Relaxed structures: P6/mmm NbAu2(10-10) on Fm-3m Cu(110)

7 cells of NbAu2(10-10) on 10 of Cu(110), with [1-21-6] along [001]; the film is strained by +2.1% and −0.8% in the plane and −0.4% along its normal. The learned potential PET-MAD placed the film on the substrate, for up to three pairs of terminations. DFT then relaxed up to 6 Å on each side of the interface, with the rest of the substrate held and the rest of the film rigid, and the same atoms of each slab alone.

The interface (42 Au, 100 Cu and 21 Nb atoms), relaxed in r2SCAN+rVV10:
163
Lattice="0 7.1388 0 -12.6197 0 0 0 0 38.4" pbc="T T F"
Cu -11.354 1.783 7.545
Cu -8.83 1.783 7.545
Cu -6.306 1.783 7.545
Cu -3.782 1.783 7.545
Cu -1.258 1.783 7.545
Cu -11.354 5.352 7.545
Cu -8.83 5.352 7.545
Cu -6.306 5.352 7.545
Cu -3.782 5.352 7.545
Cu -1.258 5.352 7.545
Cu -12.616 3.568 8.68
Cu -10.092 3.568 8.68
Cu -7.568 3.568 8.68
Cu -5.044 3.568 8.68
Cu -2.52 3.568 8.68
Cu -12.616 7.137 8.68
Cu -10.092 7.137 8.68
Cu -7.568 7.137 8.68
Cu -5.044 7.137 8.68
Cu -2.52 7.137 8.68
Cu -11.353 1.785 9.977
Cu -8.829 1.785 9.977
Cu -6.305 1.785 9.977
Cu -3.781 1.785 9.977
Cu -1.257 1.785 9.977
Cu -11.353 5.354 9.977
Cu -8.829 5.354 9.977
Cu -6.305 5.354 9.977
Cu -3.781 5.354 9.977
Cu -1.257 5.354 9.977
Cu -12.618 0 11.212
Cu -10.094 0 11.212
Cu -7.57 0 11.212
Cu -5.046 0 11.212
Cu -2.523 0 11.212
Cu -12.618 3.569 11.212
Cu -10.094 3.569 11.212
Cu -7.57 3.569 11.212
Cu -5.046 3.569 11.212
Cu -2.523 3.569 11.212
Cu -11.358 1.785 12.451
Cu -8.834 1.785 12.451
Cu -6.31 1.785 12.451
Cu -3.786 1.785 12.451
Cu -1.262 1.785 12.451
Cu -11.358 5.354 12.451
Cu -8.834 5.354 12.451
Cu -6.31 5.354 12.451
Cu -3.786 5.354 12.451
Cu -1.262 5.354 12.451
Cu -10.09 0.001 13.709
Cu -7.579 0.007 13.727
Cu -0.016 0.001 13.711
Cu -7.574 3.545 13.748
Cu -10.086 3.578 13.724
Cu -5.046 3.575 13.669
Cu -0.013 3.582 13.661
Cu -5.05 7.119 13.725
Cu -2.525 7.125 13.698
Cu -2.525 3.58 13.767
Cu -11.37 1.798 14.888
Cu -3.765 1.769 14.914
Cu -6.332 1.762 15.003
Cu -8.816 5.344 14.979
Cu -6.322 5.335 14.961
Cu -11.341 5.362 14.992
Cu -1.279 5.352 14.98
Cu -8.84 1.79 15.054
Cu -1.28 1.824 15.067
Cu -3.791 5.327 15.097
Cu -5.064 3.469 16.078
Cu -0.017 3.615 16.087
Cu -5.062 0.008 16.244
Cu -2.478 -0.001 16.16
Cu -12.598 7.134 16.209
Cu -10.094 7.128 16.199
Cu -7.515 0.025 16.263
Cu -10.096 3.565 16.267
Cu -7.598 3.536 16.372
Cu -2.516 3.642 16.547
Cu -11.394 1.719 17.253
Cu -3.815 1.662 17.301
Cu -6.048 5.313 17.369
Cu -8.821 5.463 17.421
Cu -1.118 5.528 17.504
Cu -11.231 5.393 17.646
Cu -8.849 1.538 17.722
Cu -1.373 1.482 17.849
Cu -6.387 1.938 17.849
Cu -3.555 5.873 17.893
Cu -4.612 3.726 18.339
Cu -12.528 3.434 18.377
Cu -9.781 3.649 18.723
Cu -7.311 6.76 18.706
Cu -7.462 4.1 18.919
Cu -12.428 7.008 18.98
Cu -4.979 0.361 19.084
Cu -2.065 4.232 19.182
Cu -10.745 1.598 19.41
Cu -3.265 2.172 19.455
Nb -9.716 6.288 20.112
Nb -8.002 1.348 20.345
Nb -2.347 7.057 20.291
Nb -0.704 2.097 20.483
Nb -5.858 2.991 20.488
Nb -11.579 4.289 20.505
Nb -4.214 5.198 20.459
Au -6.959 5.748 21.185
Au -8.801 3.791 21.39
Au -12.314 6.767 21.572
Au -5.157 0.584 21.663
Au -1.55 4.699 21.663
Au -10.518 1.683 21.83
Au -3.36 2.671 21.862
Au -8.648 0.035 22.938
Au -1.505 1.076 23.024
Au -7.026 2.198 22.985
Au -5.289 4.292 22.997
Au -10.523 5.232 22.992
Au -3.352 6.223 23.025
Au -12.385 3.199 23.05
Nb -11.446 0.626 24.333
Nb -4.277 1.65 24.334
Nb -9.643 2.687 24.322
Nb -7.875 4.712 24.281
Nb -0.631 5.73 24.296
Nb -6.058 6.772 24.307
Nb -2.434 3.699 24.354
Au -8.753 0.128 25.693
Au -1.542 1.148 25.693
Au -6.95 2.168 25.693
Au -12.359 3.188 25.693
Au -5.148 4.208 25.693
Au -10.556 5.228 25.693
Au -3.345 6.247 25.693
Au -5.146 0.638 26.949
Au -10.555 1.658 26.949
Au -3.343 2.678 26.949
Au -8.752 3.698 26.949
Au -1.54 4.718 26.949
Au -6.949 5.737 26.949
Au -12.357 6.757 26.949
Nb -2.442 0.126 28.348
Nb -7.851 1.146 28.348
Nb -0.64 2.166 28.348
Nb -6.048 3.186 28.348
Nb -11.457 4.206 28.348
Nb -4.245 5.226 28.348
Nb -9.654 6.245 28.348
Au -5.144 0.637 29.623
Au -10.553 1.657 29.623
Au -3.341 2.677 29.623
Au -8.75 3.696 29.623
Au -1.538 4.716 29.623
Au -6.947 5.736 29.623
Au -12.355 6.756 29.623
Au -8.742 0.137 30.951
Au -1.531 1.157 30.951
Au -6.939 2.176 30.951
Au -12.348 3.196 30.951
Au -5.137 4.216 30.951
Au -10.545 5.236 30.951
Au -3.334 6.256 30.951

The strained slab of P6/mmm NbAu2(10-10) alone (42 Au and 21 Nb atoms), relaxed in r2SCAN+rVV10:
63
Lattice="0 7.1388 0 -12.6197 0 0 0 0 24" pbc="T T F"
Nb -2.44 0.131 6.795
Nb -7.853 1.147 6.794
Nb -0.636 2.171 6.793
Nb -6.043 3.192 6.795
Nb -11.458 4.207 6.795
Nb -4.245 5.227 6.793
Nb -9.648 6.253 6.794
Au -5.145 0.64 7.663
Au -10.554 1.66 7.667
Au -3.341 2.679 7.666
Au -8.751 3.7 7.663
Au -1.54 4.72 7.665
Au -6.947 5.739 7.667
Au -12.356 6.759 7.664
Au -8.75 0.13 9.241
Au -1.538 1.15 9.24
Au -6.947 2.17 9.24
Au -12.356 3.19 9.241
Au -5.144 4.21 9.241
Au -10.553 5.229 9.24
Au -3.342 6.25 9.24
Nb -11.453 0.641 10.491
Nb -4.241 1.661 10.491
Nb -9.65 2.681 10.491
Nb -2.439 3.7 10.491
Nb -7.847 4.72 10.491
Nb -0.636 5.74 10.491
Nb -6.045 6.76 10.491
Au -8.748 0.131 11.907
Au -1.536 1.151 11.907
Au -6.945 2.171 11.907
Au -12.353 3.191 11.907
Au -5.142 4.21 11.907
Au -10.551 5.23 11.907
Au -3.339 6.25 11.907
Au -5.141 0.641 13.162
Au -10.549 1.661 13.162
Au -3.338 2.681 13.162
Au -8.746 3.701 13.162
Au -1.535 4.72 13.162
Au -6.943 5.74 13.162
Au -12.352 6.76 13.162
Nb -2.437 0.129 14.562
Nb -7.845 1.149 14.562
Nb -0.634 2.169 14.562
Nb -6.043 3.189 14.562
Nb -11.451 4.209 14.562
Nb -4.24 5.228 14.562
Nb -9.648 6.248 14.562
Au -5.138 0.64 15.837
Au -10.547 1.659 15.837
Au -3.336 2.679 15.837
Au -8.744 3.699 15.837
Au -1.533 4.719 15.837
Au -6.941 5.739 15.837
Au -12.35 6.759 15.837
Au -8.737 0.139 17.165
Au -1.526 1.159 17.165
Au -6.934 2.179 17.165
Au -12.342 3.199 17.165
Au -5.131 4.219 17.165
Au -10.54 5.239 17.165
Au -3.328 6.258 17.165

The interface (42 Au, 100 Cu and 21 Nb atoms), relaxed in r2SCAN+rVV10:
163
Lattice="0 7.1388 0 -12.6197 0 0 0 0 38.4" pbc="T T F"
Cu -11.354 1.783 7.49
Cu -8.83 1.783 7.49
Cu -6.306 1.783 7.49
Cu -3.782 1.783 7.49
Cu -1.258 1.783 7.49
Cu -11.354 5.352 7.49
Cu -8.83 5.352 7.49
Cu -6.306 5.352 7.49
Cu -3.782 5.352 7.49
Cu -1.258 5.352 7.49
Cu -12.616 3.568 8.625
Cu -10.092 3.568 8.625
Cu -7.568 3.568 8.625
Cu -5.044 3.568 8.625
Cu -2.52 3.568 8.625
Cu -12.616 7.137 8.625
Cu -10.092 7.137 8.625
Cu -7.568 7.137 8.625
Cu -5.044 7.137 8.625
Cu -2.52 7.137 8.625
Cu -11.353 1.785 9.922
Cu -8.829 1.785 9.922
Cu -6.305 1.785 9.922
Cu -3.781 1.785 9.922
Cu -1.257 1.785 9.922
Cu -11.353 5.354 9.922
Cu -8.829 5.354 9.922
Cu -6.305 5.354 9.922
Cu -3.781 5.354 9.922
Cu -1.257 5.354 9.922
Cu -12.618 0 11.158
Cu -10.094 0 11.158
Cu -7.57 0 11.158
Cu -5.046 0 11.158
Cu -2.523 0 11.158
Cu -12.618 3.569 11.158
Cu -10.094 3.569 11.158
Cu -7.57 3.569 11.158
Cu -5.046 3.569 11.158
Cu -2.523 3.569 11.158
Cu -11.358 1.785 12.396
Cu -8.834 1.785 12.396
Cu -6.31 1.785 12.396
Cu -3.786 1.785 12.396
Cu -1.262 1.785 12.396
Cu -11.358 5.354 12.396
Cu -8.834 5.354 12.396
Cu -6.31 5.354 12.396
Cu -3.786 5.354 12.396
Cu -1.262 5.354 12.396
Cu -10.108 0 13.599
Cu -10.102 3.567 13.648
Cu -7.555 3.567 13.633
Cu -0.022 3.567 13.635
Cu -7.553 0.008 13.684
Cu -5.043 3.572 13.674
Cu -2.525 3.567 13.72
Cu -5.032 7.133 13.682
Cu -2.52 7.132 13.671
Cu -0.021 7.136 13.679
Cu -8.829 5.356 14.842
Cu -11.387 1.785 14.867
Cu -8.822 1.784 14.883
Cu -3.775 1.783 14.919
Cu -11.367 5.351 14.932
Cu -6.294 5.371 14.944
Cu -6.297 1.766 14.966
Cu -1.288 1.782 15.042
Cu -3.775 5.342 15.008
Cu -1.277 5.345 14.954
Cu -10.104 -0.001 16.007
Cu -7.545 3.595 16.084
Cu -0.015 3.587 16.084
Cu -10.155 3.556 16.164
Cu -4.982 3.593 16.195
Cu -12.596 7.119 16.233
Cu -2.528 7.099 16.179
Cu -7.572 7.119 16.328
Cu -5.107 7.096 16.262
Cu -2.489 3.577 16.479
Cu -8.908 5.281 17.239
Cu -3.819 1.672 17.311
Cu -11.364 1.756 17.334
Cu -8.807 1.88 17.309
Cu -6.336 1.903 17.46
Cu -6.261 5.255 17.508
Cu -1.204 5.465 17.499
Cu -11.341 5.326 17.581
Cu -1.364 1.435 17.744
Cu -3.748 5.56 17.662
Cu -9.827 0.081 18.289
Cu -0.127 3.418 18.374
Cu -7.81 3.62 18.533
Cu -4.712 3.461 18.645
Cu -5.855 0.127 18.978
Cu -12.172 0.172 19.046
Cu -10.175 3.186 19.002
Cu -2.402 4.025 19.181
Cu -7.856 5.926 19.282
Cu -1.772 6.552 19.583
Au -3.574 1.244 19.729
Au -8.05 1.479 20.006
Au -1 2.127 20.348
Au -11.881 4.664 20.316
Au -4.255 5.665 20.26
Au -6.374 3.819 20.493
Au -10.014 6.648 20.578
Nb -5.567 1.098 21.637
Nb -10.897 2.092 21.564
Nb -9.087 4.076 21.555
Nb -3.696 3.18 21.672
Nb -1.809 4.989 21.72
Nb -12.596 7.089 21.75
Nb -7.289 6.195 21.753
Au -2.752 0.499 22.606
Au -8.206 1.58 22.837
Au -1.001 2.543 23.018
Au -11.796 4.582 23.036
Au -4.592 5.683 22.982
Au -6.32 3.55 23.119
Au -9.972 6.642 23.175
Au -6.416 0.074 24.305
Au -11.81 1.064 24.328
Au -4.449 1.952 24.268
Au -9.956 3.055 24.275
Au -2.8 4.112 24.319
Au -8.145 5.087 24.327
Au -1.038 6.19 24.286
Nb -9.081 0.526 25.657
Nb -1.87 1.545 25.657
Nb -7.278 2.565 25.657
Nb -0.067 3.585 25.657
Nb -5.475 4.605 25.657
Nb -10.884 5.625 25.657
Nb -3.672 6.644 25.657
Au -6.38 0.015 26.993
Au -11.789 1.035 26.993
Au -4.577 2.055 26.993
Au -9.986 3.075 26.993
Au -2.775 4.095 26.993
Au -8.183 5.114 26.993
Au -0.972 6.134 26.993
Au -2.764 0.534 28.275
Au -8.172 1.554 28.275
Au -0.961 2.574 28.275
Au -6.37 3.594 28.275
Au -11.778 4.614 28.275
Au -4.567 5.633 28.275
Au -9.975 6.653 28.275
Nb -0.072 0.016 29.64
Nb -5.481 1.036 29.64
Nb -10.889 2.056 29.64
Nb -3.678 3.076 29.64
Nb -9.086 4.096 29.64
Nb -1.875 5.115 29.64
Nb -7.284 6.135 29.64
Au -2.773 0.53 30.984
Au -8.182 1.549 30.984
Au -0.97 2.569 30.984
Au -6.379 3.589 30.984
Au -11.787 4.609 30.984
Au -4.576 5.629 30.984
Au -9.985 6.649 30.984

The strained slab of P6/mmm NbAu2(10-10) alone (42 Au and 21 Nb atoms), relaxed in r2SCAN+rVV10:
63
Lattice="0 7.1388 0 -12.6197 0 0 0 0 24" pbc="T T F"
Au -2.753 0.521 6.667
Au -8.162 1.541 6.667
Au -0.95 2.56 6.667
Au -6.359 3.58 6.667
Au -11.767 4.6 6.667
Au -4.556 5.62 6.667
Au -9.964 6.64 6.667
Nb -0.052 0.008 8.017
Nb -5.461 1.028 8.017
Nb -10.869 2.047 8.017
Nb -3.658 3.067 8.017
Nb -9.066 4.087 8.017
Nb -1.855 5.107 8.017
Nb -7.264 6.127 8.017
Au -2.756 0.517 9.361
Au -8.165 1.537 9.361
Au -0.954 2.557 9.361
Au -6.362 3.577 9.361
Au -11.77 4.597 9.361
Au -4.559 5.617 9.361
Au -9.968 6.636 9.361
Au -6.362 0.007 10.655
Au -11.771 1.026 10.655
Au -4.56 2.046 10.655
Au -9.968 3.066 10.655
Au -2.757 4.086 10.655
Au -8.165 5.106 10.655
Au -0.954 6.126 10.655
Nb -9.068 0.516 12.001
Nb -1.857 1.535 12.001
Nb -7.265 2.555 12.001
Nb -0.054 3.575 12.001
Nb -5.462 4.595 12.001
Nb -10.871 5.615 12.001
Nb -3.659 6.635 12.001
Au -6.367 0.005 13.338
Au -11.775 1.025 13.338
Au -4.564 2.045 13.338
Au -9.973 3.065 13.338
Au -2.761 4.085 13.338
Au -8.17 5.105 13.338
Au -0.959 6.124 13.338
Au -2.751 0.524 14.619
Au -8.159 1.544 14.619
Au -0.948 2.564 14.619
Au -6.356 3.584 14.619
Au -11.765 4.604 14.619
Au -4.554 5.623 14.619
Au -9.962 6.643 14.619
Nb -0.059 0.006 15.985
Nb -5.468 1.026 15.985
Nb -10.876 2.046 15.985
Nb -3.665 3.066 15.985
Nb -9.073 4.086 15.985
Nb -1.862 5.106 15.985
Nb -7.271 6.125 15.985
Au -2.76 0.52 17.329
Au -8.169 1.539 17.329
Au -0.957 2.559 17.329
Au -6.366 3.579 17.329
Au -11.774 4.599 17.329
Au -4.563 5.619 17.329
Au -9.971 6.639 17.329

The interface (42 Au, 100 Cu and 21 Nb atoms), relaxed in r2SCAN+rVV10:
163
Lattice="0 7.1388 0 -12.6197 0 0 0 0 38.4" pbc="T T F"
Cu -11.354 1.783 7.582
Cu -8.83 1.783 7.582
Cu -6.306 1.783 7.582
Cu -3.782 1.783 7.582
Cu -1.258 1.783 7.582
Cu -11.354 5.352 7.582
Cu -8.83 5.352 7.582
Cu -6.306 5.352 7.582
Cu -3.782 5.352 7.582
Cu -1.258 5.352 7.582
Cu -12.616 3.568 8.717
Cu -10.092 3.568 8.717
Cu -7.568 3.568 8.717
Cu -5.044 3.568 8.717
Cu -2.52 3.568 8.717
Cu -12.616 7.137 8.717
Cu -10.092 7.137 8.717
Cu -7.568 7.137 8.717
Cu -5.044 7.137 8.717
Cu -2.52 7.137 8.717
Cu -11.353 1.785 10.014
Cu -8.829 1.785 10.014
Cu -6.305 1.785 10.014
Cu -3.781 1.785 10.014
Cu -1.257 1.785 10.014
Cu -11.353 5.354 10.014
Cu -8.829 5.354 10.014
Cu -6.305 5.354 10.014
Cu -3.781 5.354 10.014
Cu -1.257 5.354 10.014
Cu -12.618 0 11.249
Cu -10.094 0 11.249
Cu -7.57 0 11.249
Cu -5.046 0 11.249
Cu -2.523 0 11.249
Cu -12.618 3.569 11.249
Cu -10.094 3.569 11.249
Cu -7.57 3.569 11.249
Cu -5.046 3.569 11.249
Cu -2.523 3.569 11.249
Cu -11.358 1.785 12.488
Cu -8.834 1.785 12.488
Cu -6.31 1.785 12.488
Cu -3.786 1.785 12.488
Cu -1.262 1.785 12.488
Cu -11.358 5.354 12.488
Cu -8.834 5.354 12.488
Cu -6.31 5.354 12.488
Cu -3.786 5.354 12.488
Cu -1.262 5.354 12.488
Cu -2.522 0 13.72
Cu -12.614 3.575 13.742
Cu -5.051 3.57 13.72
Cu -7.579 7.133 13.74
Cu -12.616 0.003 13.775
Cu -10.095 0.006 13.771
Cu -10.098 3.562 13.77
Cu -7.577 3.567 13.773
Cu -2.525 3.571 13.769
Cu -5.048 7.137 13.77
Cu -11.366 1.781 15.048
Cu -8.829 1.785 15.043
Cu -6.318 1.772 15.022
Cu -3.788 1.785 14.999
Cu -1.256 1.797 15.023
Cu -8.851 5.341 15.046
Cu -11.343 5.367 15.045
Cu -6.311 5.352 14.998
Cu -3.787 5.355 15.045
Cu -1.263 5.356 14.999
Cu -2.535 0.011 16.164
Cu -5.04 3.56 16.164
Cu -0.001 3.596 16.225
Cu -7.572 7.112 16.219
Cu -10.106 0.021 16.319
Cu -10.087 3.545 16.312
Cu -7.576 3.573 16.348
Cu -2.534 3.59 16.357
Cu -5.042 7.119 16.363
Cu -0.001 7.134 16.353
Cu -6.322 1.752 17.531
Cu -3.787 1.785 17.499
Cu -1.248 1.828 17.53
Cu -6.261 5.314 17.49
Cu -1.314 5.387 17.493
Cu -11.409 1.786 17.604
Cu -8.785 1.775 17.594
Cu -11.321 5.326 17.597
Cu -8.863 5.381 17.605
Cu -3.785 5.355 17.686
Cu -2.453 0.089 18.499
Cu -5.116 3.487 18.502
Cu -0.206 3.669 18.611
Cu -7.352 7.048 18.595
Cu -10.1 0.12 18.797
Cu -10.085 3.448 18.778
Cu -7.649 3.778 18.947
Cu -12.537 6.897 18.954
Cu -4.92 0.057 19.081
Cu -2.638 3.506 19.07
Au -1.177 1.493 20.271
Au -6.362 2.072 20.286
Au -10.075 5.344 20.481
Au -8.386 0.311 20.708
Au -11.757 3.228 20.704
Au -4.681 4.376 20.669
Au -2.834 6.307 20.663
Au -8.185 3.707 21.706
Au -11.996 6.958 21.695
Au -4.676 0.73 21.885
Au -2.871 2.784 21.893
Au -1.018 4.786 21.875
Au -6.527 5.866 21.875
Au -10.086 1.755 22.052
Nb -1.952 0.23 23.132
Nb -5.587 3.295 23.129
Nb -7.347 1.253 23.18
Nb -0.188 2.273 23.178
Nb -10.97 4.337 23.171
Nb -3.765 5.333 23.231
Nb -9.184 6.326 23.173
Au -8.28 3.794 24.472
Au -11.878 6.864 24.465
Au -4.672 0.74 24.565
Au -2.867 2.779 24.569
Au -1.06 4.825 24.566
Au -6.478 5.833 24.567
Au -10.079 1.759 24.663
Au -8.272 0.235 25.839
Au -1.06 1.255 25.839
Au -6.469 2.275 25.839
Au -11.877 3.295 25.839
Au -4.666 4.315 25.839
Au -10.074 5.335 25.839
Au -2.863 6.354 25.839
Nb -10.988 0.741 27.201
Nb -3.776 1.76 27.201
Nb -9.185 2.78 27.201
Nb -1.974 3.8 27.201
Nb -7.382 4.82 27.201
Nb -0.171 5.84 27.201
Nb -5.579 6.86 27.201
Au -8.282 0.233 28.485
Au -1.071 1.253 28.485
Au -6.48 2.273 28.485
Au -11.888 3.293 28.485
Au -4.677 4.313 28.485
Au -10.085 5.332 28.485
Au -2.874 6.352 28.485
Au -4.679 0.742 30.132
Au -10.088 1.762 30.132
Au -2.877 2.781 30.132
Au -8.285 3.801 30.132
Au -1.074 4.821 30.132
Au -6.482 5.841 30.132
Au -11.891 6.861 30.132
Nb -1.976 0.232 30.901
Nb -7.384 1.252 30.901
Nb -0.173 2.272 30.901
Nb -5.581 3.292 30.901
Nb -10.99 4.311 30.901
Nb -3.778 5.331 30.901
Nb -9.187 6.351 30.901

The strained slab of P6/mmm NbAu2(10-10) alone (42 Au and 21 Nb atoms), relaxed in r2SCAN+rVV10:
63
Lattice="0 7.1388 0 -12.6197 0 0 0 0 24" pbc="T T F"
Au -8.258 0.249 6.845
Au -1.047 1.269 6.845
Au -6.455 2.289 6.845
Au -11.863 3.309 6.845
Au -4.652 4.329 6.845
Au -10.061 5.349 6.845
Au -2.849 6.368 6.845
Au -4.678 0.729 8.153
Au -10.086 1.749 8.153
Au -2.875 2.769 8.153
Au -8.283 3.788 8.153
Au -1.072 4.808 8.153
Au -6.481 5.828 8.153
Au -11.889 6.848 8.153
Nb -1.962 0.228 9.4
Nb -7.37 1.248 9.399
Nb -0.161 2.268 9.399
Nb -5.568 3.288 9.4
Nb -10.975 4.307 9.399
Nb -3.765 5.327 9.399
Nb -9.175 6.348 9.4
Au -4.668 0.734 10.838
Au -10.076 1.754 10.838
Au -2.865 2.774 10.838
Au -8.273 3.794 10.838
Au -1.062 4.814 10.838
Au -6.471 5.834 10.838
Au -11.879 6.853 10.839
Au -8.268 0.23 12.097
Au -1.057 1.25 12.097
Au -6.465 2.27 12.097
Au -11.874 3.289 12.097
Au -4.662 4.309 12.097
Au -10.071 5.329 12.097
Au -2.86 6.349 12.097
Nb -10.984 0.735 13.459
Nb -3.773 1.755 13.459
Nb -9.181 2.775 13.459
Nb -1.97 3.795 13.459
Nb -7.378 4.814 13.459
Nb -0.167 5.834 13.459
Nb -5.576 6.854 13.459
Au -8.279 0.228 14.743
Au -1.067 1.248 14.743
Au -6.476 2.268 14.743
Au -11.884 3.287 14.743
Au -4.673 4.307 14.743
Au -10.082 5.327 14.743
Au -2.87 6.347 14.743
Au -4.676 0.736 16.391
Au -10.084 1.756 16.391
Au -2.873 2.776 16.391
Au -8.281 3.796 16.391
Au -1.07 4.816 16.391
Au -6.479 5.835 16.391
Au -11.887 6.855 16.391
Nb -1.972 0.227 17.16
Nb -7.38 1.247 17.16
Nb -0.169 2.266 17.16
Nb -5.578 3.286 17.16
Nb -10.986 4.306 17.16
Nb -3.775 5.326 17.16
Nb -9.183 6.346 17.16
